Relaxed structures: Fm-3m TiN(100) on R-3m Ba2PCl(10-14)

9 cells of TiN(100) on 2 of Ba2PCl(10-14), with [01-1] along [20-2-1]; the film is strained by +3.5% and +2.2% in the plane and −0.9% along its normal. The learned potential PET-MAD placed the film on the substrate, for up to three pairs of terminations. DFT then relaxed up to 6 Å on each side of the interface, with the rest of the substrate held and the rest of the film rigid, and the same atoms of each slab alone.

The interface (28 Ba, 14 Cl, 54 N, 14 P and 54 Ti atoms), relaxed in r2SCAN+rVV10:
164
Lattice="0 9.1735 0 -9.2891 0 0 0 0 46.08" pbc="T T F"
Ba -6.969 2.247 6.517
Ba -2.325 2.247 6.517
P -4.649 4.255 6.636
P -0.005 4.255 6.636
Cl -9.285 8.939 6.619
Cl -4.64 8.939 6.619
Ba -6.97 6.428 6.693
Ba -2.326 6.428 6.693
Ba -4.648 4.469 9.732
Ba -0.003 4.469 9.732
Cl -6.965 2.025 9.781
Cl -2.321 2.025 9.781
P -6.969 6.609 9.819
P -2.325 6.609 9.819
Ba -4.644 8.75 9.932
Ba 0 8.75 9.932
Ba -6.967 6.79 12.996
Ba -2.322 6.79 12.996
Cl -4.645 4.354 13.099
Cl 0 4.354 13.099
P -4.645 8.941 13.099
P 0 8.941 13.099
Ba -6.967 1.918 13.202
Ba -2.322 1.918 13.202
Ba -4.645 9.142 16.259
Ba 0 9.142 16.259
P -6.967 2.119 16.362
P -2.322 2.119 16.362
Cl -6.967 6.706 16.362
Cl -2.322 6.706 16.362
Ba -4.645 4.269 16.465
Ba 0 4.269 16.465
Ba -6.967 2.32 19.523
Ba -2.322 2.32 19.523
P -4.645 4.47 19.625
P 0 4.47 19.625
Cl -4.645 9.057 19.625
Cl 0 9.057 19.625
Ba -6.967 6.621 19.728
Ba -2.322 6.621 19.728
Ba -9.283 4.646 22.763
Ba -4.649 4.646 22.763
Cl -6.966 2.182 22.874
P -6.966 6.809 22.888
P -2.322 6.826 22.948
Cl -2.322 2.176 22.96
Ba -9.27 8.927 23.074
Ba -4.662 8.927 23.072
Cl -9.286 4.326 25.89
Cl -4.646 4.326 25.892
Ba -6.965 6.857 26.116
Ba -2.322 6.855 26.09
Ba -6.965 2.04 26.195
Ba -2.323 1.988 26.259
P -9.223 9.075 26.26
P -4.708 9.076 26.258
Ti -8.619 0.027 28.942
Ti -5.292 0.032 28.938
N -6.955 1.64 28.948
N -3.809 1.643 29.047
N -6.956 4.66 29.011
N -6.957 7.662 28.982
N -0.813 1.644 29.05
N -3.844 4.66 29.105
N -0.778 4.659 29.107
N -3.815 7.66 29.091
N -0.807 7.659 29.093
Ti -2.309 0.03 29.221
Ti -8.555 3.175 29.208
Ti -5.358 3.176 29.206
Ti -8.546 6.155 29.237
Ti -5.366 6.156 29.235
Ti -2.311 3.169 29.307
Ti -2.311 6.169 29.316
N -8.499 0.068 31.08
N -5.412 0.068 31.079
Ti -6.955 1.528 31.1
N -8.495 3.11 31.146
N -5.416 3.11 31.145
Ti -6.955 7.791 31.128
N -2.311 0.063 31.161
Ti -0.716 1.549 31.187
Ti -3.906 1.55 31.186
N -2.311 3.124 31.205
Ti -6.955 4.645 31.194
Ti -3.888 4.645 31.248
Ti -0.735 4.644 31.249
N -8.498 6.194 31.162
N -5.414 6.195 31.161
N -2.311 6.183 31.215
Ti -3.913 7.767 31.21
Ti -0.71 7.766 31.212
Ti -8.491 0.069 33.238
Ti -5.419 0.069 33.238
Ti -2.31 0.063 33.238
N -6.955 1.594 33.236
Ti -8.503 3.128 33.233
Ti -5.407 3.128 33.233
Ti -8.507 6.175 33.239
Ti -5.403 6.176 33.239
N -6.955 7.712 33.245
N -3.861 1.591 33.265
N -0.76 1.592 33.265
Ti -2.31 3.143 33.26
N -6.955 4.653 33.268
N -3.865 4.652 33.294
N -0.757 4.651 33.294
Ti -2.31 6.164 33.265
N -3.862 7.716 33.274
N -0.759 7.715 33.275
N -8.501 0.065 35.318
N -5.404 0.065 35.318
N -2.308 0.065 35.318
Ti -6.956 1.595 35.341
Ti -3.86 1.595 35.341
Ti -0.763 1.595 35.341
N -8.501 3.123 35.318
N -5.404 3.123 35.318
N -2.308 3.123 35.318
Ti -6.956 4.652 35.341
Ti -3.86 4.652 35.341
Ti -0.763 4.652 35.341
N -8.501 6.181 35.318
N -5.404 6.181 35.318
N -2.308 6.181 35.318
Ti -6.956 7.71 35.341
Ti -3.86 7.71 35.341
Ti -0.763 7.71 35.341
Ti -8.502 0.064 37.405
Ti -5.406 0.064 37.405
Ti -2.309 0.064 37.405
N -6.952 1.594 37.425
N -3.856 1.594 37.425
N -0.76 1.594 37.425
Ti -8.502 3.122 37.405
Ti -5.406 3.122 37.405
Ti -2.309 3.122 37.405
N -6.952 4.652 37.425
N -3.856 4.652 37.425
N -0.76 4.652 37.425
Ti -8.502 6.18 37.405
Ti -5.406 6.18 37.405
Ti -2.309 6.18 37.405
N -6.952 7.709 37.425
N -3.856 7.709 37.425
N -0.76 7.709 37.425
Ti -6.952 1.593 39.38
Ti -3.856 1.593 39.38
Ti -0.76 1.593 39.38
Ti -6.952 4.651 39.38
Ti -3.856 4.651 39.38
Ti -0.76 4.651 39.38
Ti -6.952 7.708 39.38
Ti -3.856 7.708 39.38
Ti -0.76 7.708 39.38
N -8.498 0.066 39.535
N -5.402 0.066 39.535
N -2.305 0.066 39.535
N -8.498 3.124 39.535
N -5.402 3.124 39.535
N -2.305 3.124 39.535
N -8.498 6.181 39.535
N -5.402 6.181 39.535
N -2.305 6.181 39.535

The strained slab of Fm-3m TiN(100) alone (54 N and 54 Ti atoms), relaxed in r2SCAN+rVV10:
108
Lattice="0 9.1735 0 -9.2891 0 0 0 0 24" pbc="T T F"
N -6.954 1.592 6.773
N -3.858 1.593 6.773
N -0.761 1.593 6.773
N -6.954 4.65 6.773
N -3.858 4.65 6.773
N -0.762 4.65 6.773
N -6.954 7.708 6.773
N -3.858 7.708 6.773
N -0.761 7.708 6.773
Ti -8.502 0.063 6.923
Ti -5.406 0.063 6.923
Ti -2.309 0.064 6.923
Ti -8.503 3.121 6.923
Ti -5.406 3.121 6.923
Ti -2.31 3.122 6.923
Ti -8.503 6.179 6.923
Ti -5.407 6.179 6.923
Ti -2.31 6.179 6.923
N -8.502 0.064 8.866
N -5.406 0.064 8.866
N -2.309 0.064 8.866
Ti -6.954 1.592 8.923
Ti -3.858 1.592 8.923
Ti -0.761 1.593 8.923
N -8.502 3.122 8.866
N -5.406 3.122 8.866
N -2.31 3.122 8.866
Ti -6.954 4.65 8.923
Ti -3.858 4.651 8.923
Ti -0.761 4.65 8.923
N -8.502 6.179 8.866
N -5.406 6.179 8.866
N -2.31 6.179 8.866
Ti -6.954 7.708 8.923
Ti -3.858 7.708 8.923
Ti -0.761 7.708 8.923
Ti -8.502 0.064 10.959
Ti -5.405 0.064 10.959
Ti -2.309 0.064 10.959
N -6.954 1.593 10.99
N -3.857 1.593 10.99
N -0.761 1.593 10.99
Ti -8.502 3.122 10.959
Ti -5.406 3.122 10.959
Ti -2.309 3.122 10.959
N -6.954 4.651 10.99
N -3.858 4.651 10.99
N -0.761 4.651 10.99
Ti -8.502 6.179 10.959
Ti -5.405 6.179 10.959
Ti -2.309 6.179 10.959
N -6.954 7.708 10.99
N -3.858 7.708 10.99
N -0.761 7.708 10.99
N -8.5 0.064 13.034
N -5.404 0.064 13.034
N -2.308 0.064 13.034
N -8.5 3.121 13.034
N -5.404 3.121 13.034
N -2.308 3.121 13.034
N -8.5 6.179 13.034
N -5.404 6.179 13.034
N -2.308 6.179 13.034
Ti -6.956 1.593 13.057
Ti -3.859 1.593 13.057
Ti -0.763 1.593 13.057
Ti -6.956 4.651 13.057
Ti -3.859 4.651 13.057
Ti -0.763 4.651 13.057
Ti -6.956 7.709 13.057
Ti -3.859 7.709 13.057
Ti -0.763 7.709 13.057
Ti -8.502 0.062 15.122
Ti -5.405 0.062 15.122
Ti -2.309 0.062 15.122
N -6.952 1.592 15.142
N -3.855 1.592 15.142
N -0.759 1.592 15.142
Ti -8.502 3.12 15.122
Ti -5.405 3.12 15.122
Ti -2.309 3.12 15.122
N -6.952 4.65 15.142
N -3.855 4.65 15.142
N -0.759 4.65 15.142
Ti -8.502 6.178 15.122
Ti -5.405 6.178 15.122
Ti -2.309 6.178 15.122
N -6.952 7.708 15.142
N -3.855 7.708 15.142
N -0.759 7.708 15.142
Ti -6.952 1.591 17.096
Ti -3.855 1.591 17.096
Ti -0.759 1.591 17.096
Ti -6.952 4.649 17.096
Ti -3.855 4.649 17.096
Ti -0.759 4.649 17.096
Ti -6.952 7.707 17.096
Ti -3.855 7.707 17.096
Ti -0.759 7.707 17.096
N -8.498 0.064 17.252
N -5.401 0.064 17.252
N -2.305 0.064 17.252
N -8.498 3.122 17.252
N -5.401 3.122 17.252
N -2.305 3.122 17.252
N -8.498 6.18 17.252
N -5.401 6.18 17.252
N -2.305 6.18 17.252
